Relaxed surfaces of WAs2 (C2/m)

Miller indices refer to the conventional cell with roughly a = 9.1 Å, b = 3.3 Å, c = 7.7 Å, beta = 119.4°. A slab's termination, or an adsorbate's site, needn't be the most stable one. Unless it was free, the lattice is the bulk crystal's, which may come from another functional.

A (20-1) slab with OH added as an adsorbate (As16HOW8), relaxed in RPBE with the first 12 atoms held:
26
Lattice="6.745 0 0 1.6862 6.8413 0 0 0 22.0729" pbc="T T F"
As 3.373 0.959 6.04
As 6.745 0.959 6.04
As 1.686 4.133 6.256
As 5.059 4.133 6.256
W 3.373 5.999 7.15
W 6.745 5.999 7.15
W 1.686 1.923 7.962
W 5.059 1.923 7.962
As 3.373 3.831 8.556
As 6.745 3.831 8.556
As 1.686 6.801 8.93
As 5.058 6.801 8.93
As 1.683 1.674 10.685
As 5.061 1.673 10.685
As 6.722 4.64 11.018
As 3.381 4.603 11.059
W 1.686 6.538 11.536
W 5.06 6.608 11.595
W 6.751 2.473 12.481
W 3.366 2.513 12.66
As 1.608 4.437 13.322
As 5.13 4.456 13.33
As 1.586 0.532 13.516
As 5.165 0.563 13.514
O 3.371 2.443 14.664
H 3.372 3.278 15.166

A (20-1) slab with OH added as an adsorbate (As16HOW8), relaxed in RPBE with the first 12 atoms held:
26
Lattice="6.745 0 0 1.6862 6.8413 0 0 0 22.0729" pbc="T T F"
As 3.373 0.959 6.04
As 6.745 0.959 6.04
As 1.686 4.133 6.256
As 5.059 4.133 6.256
W 3.373 5.999 7.15
W 6.745 5.999 7.15
W 1.686 1.923 7.962
W 5.059 1.923 7.962
As 3.373 3.831 8.556
As 6.745 3.831 8.556
As 1.686 6.801 8.93
As 5.058 6.801 8.93
As 5.059 1.654 10.638
As 1.686 1.66 10.652
As 3.402 4.631 10.988
As 6.707 4.641 10.987
W 5.042 6.548 11.625
W 1.699 6.538 11.65
W 3.392 2.479 12.423
W 6.726 2.485 12.421
As 5.057 4.286 13.348
As 1.674 4.385 13.266
As 5.054 0.678 13.516
As 1.684 0.69 13.553
O 1.643 4.565 15.096
H 2.071 5.415 15.321
